Relaxed point defects in Zn2TaN3 (Cmc21)

Each is one defect in a periodic cell, named by the atoms that it adds and removes. Nearby atoms may have rearranged, and its site needn't be the most stable one. Unless it was free, the lattice is the bulk crystal's, which may come from another functional.

One interstitial Fe atom (FeN36Ta12Zn24, charge +2, atomic moments summing to 3.8 μB), loosely relaxed in r2SCAN:
73
Lattice="-9.7975 0 0 -4.8988 8.5997 0 0 0 -10.7527" pbc="T T T"
Ta -4.84 1.008 -10.75
Zn -8.053 0.925 -10.739
Zn -6.545 3.787 -10.716
Zn -11.457 6.702 -10.732
Zn -8.108 6.65 -10.727
Fe -2.21 2.73 -9.61
N -9.927 3.685 -8.868
N -4.958 0.866 -8.778
N -4.909 6.593 -8.798
N -8.237 0.968 -8.728
N -1.608 1.001 -8.723
N -6.466 3.83 -8.688
N -11.385 6.705 -8.714
N -8.251 6.691 -8.717
N -3.319 3.798 -8.549
Ta -9.773 1.867 -8.069
Ta -4.906 4.744 -8.062
Ta -9.815 7.599 -8.085
Zn -6.608 7.649 -8.064
Zn -13.023 7.673 -8.056
Zn -6.621 1.934 -8.016
Zn -8.087 4.825 -8.044
Zn -11.48 4.884 -7.953
Zn -3.415 1.738 -7.791
N -9.795 1.982 -6.098
N -4.911 4.849 -6.083
N -6.489 7.649 -6.051
N -9.8 7.711 -6.106
N -6.462 1.889 -6
N -11.371 4.783 -5.962
N -8.241 4.762 -6.047
N -13.138 7.642 -6.044
N -3.346 1.884 -5.864
Zn -8.11 0.924 -5.355
Ta -9.794 3.85 -5.409
Zn -6.611 3.786 -5.371
Zn -11.5 6.702 -5.358
Zn -8.121 6.665 -5.365
Ta -4.916 6.738 -5.448
Ta -4.939 0.947 -5.342
Zn -1.66 0.911 -5.331
Zn -3.223 3.819 -5.343
N -4.901 6.654 -3.473
N -4.884 0.894 -3.355
N -9.757 3.757 -3.432
N -6.479 3.828 -3.355
N -8.195 0.965 -3.333
N -1.531 0.954 -3.305
N -8.241 6.702 -3.338
N -11.358 6.775 -3.343
N -3.314 3.849 -3.248
Zn -3.183 1.903 -2.77
Ta -4.938 4.793 -2.803
Zn -11.382 4.868 -2.82
Ta -9.747 1.889 -2.75
Zn -6.572 1.943 -2.656
Zn -8.09 4.817 -2.674
Ta -9.778 7.627 -2.684
Zn -6.579 7.635 -2.727
Zn -13.016 7.677 -2.668
N -9.733 1.985 -0.763
Zn -3.183 3.955 -0.78
N -11.258 4.861 -0.755
N -4.928 4.854 -0.813
N -6.45 7.535 -0.688
N -9.744 7.763 -0.692
N -6.389 1.895 -0.628
N -8.154 4.76 -0.64
N -13.124 7.625 -0.64
N -3.189 1.96 -0.533
Zn -1.524 0.777 -0.21
Ta -9.749 3.871 -0.104
Ta -4.876 6.682 -0.034

One interstitial Fe atom (FeN36Ta12Zn24, charge +4, atomic moments summing to 3.7 μB), loosely relaxed in r2SCAN:
73
Lattice="-9.7975 0 0 -4.8988 8.5997 0 0 0 -10.7527" pbc="T T T"
Ta -4.847 0.996 -10.704
Zn -6.523 3.787 -10.732
Zn -11.458 6.674 -10.742
Zn -8.101 6.668 -10.74
Fe -2.155 2.685 -9.569
N -10.144 3.541 -8.942
N -4.905 6.582 -8.809
N -4.989 0.851 -8.749
N -8.235 0.959 -8.742
N -1.645 1.038 -8.722
N -6.455 3.835 -8.697
N -11.396 6.666 -8.729
N -8.25 6.699 -8.736
N -3.285 3.721 -8.61
Ta -4.883 4.737 -8.107
Ta -9.833 7.569 -8.087
Zn -6.607 7.642 -8.104
Zn -13.012 7.658 -8.059
Ta -9.756 1.823 -8.034
Zn -6.634 1.937 -8.008
Zn -7.93 4.931 -7.969
Zn -11.458 4.879 -7.933
Zn -3.456 1.722 -7.745
N -9.766 1.981 -6.081
N -4.897 4.832 -6.144
N -13.133 7.627 -6.056
N -6.485 7.647 -6.096
N -9.809 7.688 -6.118
N -6.464 1.884 -6.009
N -11.368 4.769 -5.965
N -8.22 4.761 -6.045
N -3.347 1.874 -5.827
Ta -4.913 6.724 -5.482
Zn -8.089 0.899 -5.353
Ta -4.964 0.921 -5.353
Zn -1.625 0.887 -5.36
Zn -6.589 3.772 -5.366
Zn -3.227 3.838 -5.366
Ta -9.777 3.855 -5.407
Zn -8.12 6.677 -5.361
Zn -11.503 6.687 -5.346
N -4.893 6.641 -3.506
N -4.888 0.888 -3.364
N -9.736 3.765 -3.434
N -6.463 3.821 -3.358
N -8.164 0.949 -3.343
N -1.505 0.923 -3.308
N -8.242 6.704 -3.342
N -11.348 6.762 -3.333
N -3.301 3.849 -3.234
Zn -3.163 1.908 -3.128
Ta -9.711 1.884 -2.795
Ta -4.937 4.795 -2.802
Zn -11.366 4.861 -2.836
Zn -8.065 4.824 -2.691
Ta -9.775 7.624 -2.674
Zn -6.565 7.598 -2.749
Zn -13.013 7.663 -2.678
Zn -6.56 1.939 -2.648
N -9.698 1.975 -0.809
Zn -3.184 3.918 -0.84
N -4.913 4.853 -0.807
N -11.248 4.8 -0.738
N -6.447 7.549 -0.698
N -9.743 7.771 -0.674
N -6.37 1.891 -0.614
N -8.13 4.774 -0.641
N -13.11 7.611 -0.65
Zn -1.525 0.818 -0.443
N -3.137 2.015 -0.269
Ta -9.702 3.848 -0.148
Ta -4.87 6.688 -0.052
Zn -8.043 0.905 -0.004

One interstitial Fe atom (FeN36Ta12Zn24, atomic moments summing to 2 μB), loosely relaxed in r2SCAN:
73
Lattice="-9.7975 0 0 -4.8988 8.5997 0 0 0 -10.7527" pbc="T T T"
Fe -4.902 8.455 -9.038
N -9.797 3.828 -8.876
N -4.891 6.58 -8.873
N -4.905 0.884 -8.836
N -6.473 3.833 -8.759
N -3.312 3.824 -8.757
N -11.332 6.692 -8.771
N -8.252 6.688 -8.767
N -8.231 0.998 -8.661
N -1.561 1.005 -8.69
Ta -4.889 4.753 -8.176
Zn -6.556 1.955 -8.076
Zn -3.236 1.951 -8.078
Zn -11.483 4.795 -8.097
Zn -8.102 4.797 -8.094
Ta -9.788 7.627 -8.137
Ta -9.79 2.034 -8.039
Zn -12.773 7.655 -7.89
Zn -6.812 7.662 -7.886
N -4.893 4.85 -6.174
N -9.793 7.712 -6.153
N -6.462 1.896 -6.052
N -3.338 1.889 -6.055
N -9.796 2.032 -6.053
N -11.369 4.773 -6.065
N -8.228 4.762 -6.066
N -13.111 7.631 -5.965
N -6.491 7.636 -5.961
Zn -8.107 0.955 -5.364
Ta -4.905 0.974 -5.437
Zn -1.693 0.956 -5.361
Zn -6.576 3.798 -5.407
Zn -3.221 3.799 -5.412
Ta -9.804 3.894 -5.394
Zn -11.46 6.646 -5.356
Zn -8.139 6.643 -5.357
Ta -4.906 6.69 -5.439
N -4.905 0.878 -3.457
N -4.905 6.584 -3.469
N -8.227 0.973 -3.355
N -1.571 0.98 -3.353
N -9.803 3.777 -3.422
N -6.47 3.818 -3.383
N -3.326 3.812 -3.387
N -11.352 6.694 -3.356
N -8.245 6.686 -3.358
Ta -9.792 1.897 -2.766
Ta -4.892 4.719 -2.763
Zn -13.008 7.665 -2.755
Zn -6.59 7.664 -2.76
Zn -6.584 1.93 -2.692
Zn -3.217 1.932 -2.691
Zn -11.503 4.796 -2.7
Zn -8.092 4.795 -2.697
Ta -9.793 7.617 -2.744
N -9.794 1.988 -0.791
N -4.894 4.78 -0.794
N -13.1 7.596 -0.759
N -6.509 7.608 -0.764
N -9.797 7.705 -0.762
N -6.482 1.872 -0.665
N -3.332 1.869 -0.668
N -11.374 4.76 -0.689
N -8.223 4.758 -0.688
Ta -4.912 6.73 -0.174
Zn -8.136 0.897 -0.053
Zn -1.675 0.903 -0.061
Ta -4.909 0.965 -0.067
Ta -9.802 3.853 -0.098
Zn -6.577 3.787 -0.033
Zn -3.223 3.789 -0.033
Zn -11.495 6.651 -0.045
Zn -8.108 6.655 -0.045

One interstitial Fe atom (FeN36Ta12Zn24, charge -2), loosely relaxed in r2SCAN:
73
Lattice="-9.7975 0 0 -4.8988 8.5997 0 0 0 -10.7527" pbc="T T T"
Fe -4.827 8.382 -8.978
N -9.806 3.859 -8.907
N -4.912 0.867 -8.847
N -6.506 3.792 -8.775
N -3.322 3.808 -8.771
N -11.298 6.654 -8.784
N -8.252 6.677 -8.779
N -1.568 0.982 -8.656
N -4.977 6.521 -8.679
N -8.281 1.038 -8.65
Zn -6.593 1.933 -8.088
Zn -3.227 1.946 -8.087
Ta -9.838 2.051 -8.061
Ta -4.92 4.712 -8.124
Zn -11.504 4.763 -8.114
Zn -8.099 4.781 -8.119
Ta -9.78 7.614 -8.143
Zn -12.777 7.592 -7.943
Zn -6.763 7.617 -7.938
N -9.79 7.707 -6.154
N -11.382 4.759 -6.069
N -8.223 4.759 -6.072
N -4.904 4.804 -6.115
N -6.465 1.896 -6.049
N -3.357 1.901 -6.044
N -9.8 2.046 -6.044
N -13.097 7.62 -5.983
N -6.5 7.649 -5.972
Ta -4.909 6.683 -5.486
Zn -8.128 0.947 -5.413
Ta -4.913 0.971 -5.439
Zn -1.697 0.965 -5.391
Zn -6.579 3.793 -5.367
Zn -3.232 3.8 -5.367
Ta -9.805 3.894 -5.399
Zn -11.459 6.638 -5.378
Zn -8.13 6.646 -5.381
N -4.91 0.89 -3.459
N -4.907 6.602 -3.519
N -8.226 0.985 -3.391
N -1.581 1.002 -3.374
N -9.797 3.789 -3.425
N -11.332 6.693 -3.386
N -8.245 6.696 -3.384
N -6.456 3.839 -3.34
N -3.337 3.84 -3.338
Ta -9.792 1.901 -2.777
Ta -9.787 7.624 -2.756
Zn -13.009 7.663 -2.803
Zn -6.575 7.67 -2.787
Zn -6.598 1.938 -2.676
Zn -3.213 1.947 -2.668
Zn -11.497 4.81 -2.692
Zn -8.088 4.816 -2.695
Ta -4.894 4.781 -2.7
N -13.037 7.588 -0.852
N -9.792 1.985 -0.814
N -6.511 7.617 -0.83
N -9.777 7.694 -0.779
N -6.491 1.863 -0.658
N -3.326 1.866 -0.652
N -11.369 4.753 -0.697
N -8.217 4.767 -0.7
N -4.892 4.879 -0.743
Ta -4.909 0.958 -0.075
Ta -9.792 3.85 -0.117
Zn -11.494 6.648 -0.057
Zn -8.061 6.661 -0.057
Zn -8.161 0.839 -0.018
Zn -1.633 0.85 0.001
Zn -6.547 3.814 -0.039
Zn -3.249 3.817 -0.035
Ta -4.875 6.935 -0.012

One interstitial Fe atom (FeN36Ta12Zn24, charge -1, atomic moments summing to 1.1 μB), loosely relaxed in r2SCAN:
73
Lattice="-9.7975 0 0 -4.8988 8.5997 0 0 0 -10.7527" pbc="T T T"
Fe -4.887 8.404 -9
N -9.8 3.852 -8.886
N -4.906 0.88 -8.836
N -6.486 3.822 -8.765
N -3.307 3.817 -8.765
N -4.902 6.558 -8.838
N -11.334 6.697 -8.77
N -8.253 6.694 -8.765
N -8.243 1.023 -8.658
N -1.558 1.018 -8.666
Ta -4.893 4.741 -8.181
Ta -9.797 2.038 -8.052
Zn -6.565 1.953 -8.076
Zn -3.231 1.951 -8.076
Zn -11.488 4.795 -8.11
Zn -8.103 4.798 -8.107
Ta -9.79 7.627 -8.133
Zn -12.792 7.66 -7.897
Zn -6.793 7.669 -7.901
N -4.896 4.838 -6.171
N -11.374 4.769 -6.072
N -8.224 4.761 -6.071
N -9.792 7.713 -6.147
N -6.459 1.898 -6.045
N -3.346 1.894 -6.046
N -9.796 2.038 -6.046
N -13.102 7.631 -5.956
N -6.498 7.64 -5.958
Ta -4.906 6.688 -5.457
Zn -8.116 0.96 -5.377
Ta -4.907 0.975 -5.43
Zn -1.69 0.964 -5.371
Zn -6.573 3.802 -5.399
Zn -3.227 3.803 -5.403
Ta -9.804 3.894 -5.4
Zn -11.459 6.641 -5.365
Zn -8.138 6.642 -5.365
N -4.907 6.589 -3.489
N -4.905 0.882 -3.449
N -8.226 0.983 -3.363
N -1.573 0.99 -3.358
N -9.802 3.783 -3.427
N -6.466 3.823 -3.37
N -3.329 3.819 -3.373
N -11.343 6.691 -3.369
N -8.251 6.685 -3.368
Ta -9.793 1.903 -2.764
Zn -13.006 7.667 -2.786
Zn -6.59 7.666 -2.784
Zn -6.588 1.932 -2.678
Zn -3.213 1.935 -2.674
Ta -4.893 4.738 -2.743
Zn -11.5 4.798 -2.698
Zn -8.093 4.799 -2.695
Ta -9.792 7.617 -2.745
N -9.792 1.983 -0.795
N -4.893 4.803 -0.779
N -13.067 7.584 -0.81
N -6.53 7.595 -0.806
N -9.794 7.697 -0.765
N -6.488 1.859 -0.655
N -3.32 1.854 -0.653
N -11.374 4.754 -0.696
N -8.223 4.755 -0.693
Ta -4.908 0.958 -0.066
Ta -9.802 3.849 -0.104
Ta -4.905 6.801 -0.15
Zn -8.161 0.859 -0.024
Zn -1.641 0.864 -0.019
Zn -6.569 3.79 -0.035
Zn -3.229 3.79 -0.035
Zn -11.498 6.644 -0.045
Zn -8.099 6.65 -0.045

One interstitial Fe atom (FeN36Ta12Zn24, charge +1, atomic moments summing to 2.8 μB), loosely relaxed in r2SCAN:
73
Lattice="-9.7975 0 0 -4.8988 8.5997 0 0 0 -10.7527" pbc="T T T"
Zn -6.58 3.792 -10.743
Zn -8.112 6.661 -10.743
Fe -1.86 2.81 -9.192
N -4.918 0.87 -8.814
N -8.172 0.963 -8.765
N -9.841 3.683 -8.846
N -3.337 3.909 -8.773
N -4.926 6.633 -8.814
N -11.382 6.743 -8.75
N -1.533 0.95 -8.712
N -6.47 3.845 -8.716
N -8.253 6.689 -8.722
Zn -6.576 1.945 -8.051
Zn -8.107 4.81 -8.052
Ta -4.91 4.776 -8.117
Ta -9.807 7.609 -8.102
Zn -6.606 7.638 -8.059
Zn -13.026 7.685 -8.071
Ta -9.696 1.836 -8.021
Zn -11.513 4.979 -7.932
Zn -3.395 1.694 -7.836
N -4.892 4.846 -6.137
N -13.136 7.629 -6.052
N -9.802 7.706 -6.119
N -6.449 1.898 -6.027
N -9.762 1.975 -6.043
N -11.377 4.778 -5.987
N -8.23 4.758 -6.041
N -6.48 7.634 -6.042
N -3.336 1.88 -5.917
Zn -8.078 0.912 -5.357
Ta -4.928 0.951 -5.368
Zn -6.583 3.795 -5.374
Zn -3.225 3.808 -5.356
Ta -9.794 3.857 -5.405
Zn -8.116 6.66 -5.361
Ta -4.909 6.714 -5.445
Zn -1.663 0.909 -5.336
Zn -11.501 6.686 -5.344
N -4.903 6.629 -3.467
N -8.19 0.949 -3.353
N -4.904 0.877 -3.396
N -9.779 3.773 -3.434
N -6.468 3.842 -3.356
N -1.554 0.962 -3.328
N -3.334 3.833 -3.331
N -11.364 6.723 -3.339
N -8.232 6.7 -3.342
Ta -9.756 1.883 -2.791
Ta -4.905 4.769 -2.768
Zn -6.576 1.947 -2.678
Zn -3.199 1.93 -2.706
Zn -11.471 4.815 -2.738
Zn -8.096 4.812 -2.673
Ta -9.789 7.614 -2.711
Zn -13.014 7.667 -2.679
Zn -6.581 7.659 -2.706
N -9.721 1.972 -0.827
N -4.924 4.867 -0.783
N -6.427 1.908 -0.66
N -11.332 4.795 -0.715
N -13.133 7.622 -0.658
N -6.467 7.614 -0.675
N -9.781 7.722 -0.728
N -3.297 1.909 -0.647
N -8.198 4.769 -0.642
Zn -3.259 3.886 -0.23
Zn -1.615 0.897 -0.134
Ta -4.878 0.986 -0.054
Ta -9.786 3.835 -0.115
Zn -8.076 0.931 -0.029
Zn -11.478 6.668 -0.02
Ta -4.905 6.717 -0.049

One interstitial Fe atom (FeN36Ta12Zn24, charge +3, atomic moments summing to 4.6 μB), loosely relaxed in r2SCAN:
73
Lattice="-9.7975 0 0 -4.8988 8.5997 0 0 0 -10.7527" pbc="T T T"
Ta -4.856 0.991 -10.75
Zn -8.039 0.889 -10.733
Zn -6.528 3.789 -10.716
Zn -11.466 6.653 -10.718
Zn -8.103 6.671 -10.728
Fe -2.277 2.789 -9.707
N -9.883 3.701 -8.852
N -4.945 0.882 -8.779
N -1.637 1.1 -8.775
N -4.909 6.586 -8.795
N -8.242 0.962 -8.719
N -6.464 3.839 -8.684
N -11.381 6.69 -8.704
N -8.244 6.717 -8.718
N -3.3 3.766 -8.528
Ta -9.763 1.88 -8.068
Ta -4.908 4.746 -8.056
Ta -9.817 7.608 -8.083
Zn -6.607 7.675 -8.083
Zn -6.618 1.934 -8.014
Zn -8.081 4.852 -8.038
Zn -13.018 7.663 -8.045
Zn -11.438 4.879 -7.926
Zn -3.403 1.754 -7.761
N -9.787 1.99 -6.108
N -4.917 4.85 -6.083
N -9.805 7.714 -6.106
N -6.487 7.674 -6.079
N -6.465 1.887 -6.003
N -8.247 4.775 -6.047
N -13.132 7.641 -6.039
N -11.375 4.778 -5.94
N -3.349 1.887 -5.842
Ta -4.921 6.751 -5.462
Zn -8.11 0.922 -5.353
Zn -6.624 3.783 -5.382
Ta -9.788 3.852 -5.4
Zn -8.115 6.682 -5.371
Ta -4.95 0.944 -5.334
Zn -1.651 0.918 -5.328
Zn -3.227 3.824 -5.334
Zn -11.501 6.7 -5.341
N -4.914 6.666 -3.488
N -9.755 3.754 -3.418
N -6.495 3.819 -3.369
N -4.899 0.886 -3.344
N -8.195 0.958 -3.332
N -1.523 0.958 -3.301
N -11.364 6.744 -3.316
N -8.242 6.712 -3.342
N -3.327 3.846 -3.207
Zn -3.189 1.879 -2.826
Zn -11.37 4.844 -2.821
Ta -4.973 4.806 -2.823
Ta -9.737 1.885 -2.739
Zn -6.578 1.942 -2.653
Zn -8.091 4.828 -2.693
Ta -9.785 7.617 -2.678
Zn -6.583 7.642 -2.725
Zn -13.023 7.668 -2.67
Zn -3.233 3.938 -0.94
N -4.959 4.86 -0.833
N -9.703 1.974 -0.744
N -8.13 4.788 -0.66
N -6.445 7.55 -0.686
N -9.765 7.742 -0.682
N -6.396 1.892 -0.62
N -11.279 4.739 -0.645
N -13.115 7.595 -0.64
N -3.194 1.964 -0.51
Zn -1.491 0.783 -0.204
Ta -9.668 3.851 -0.089
Ta -4.88 6.676 -0.037
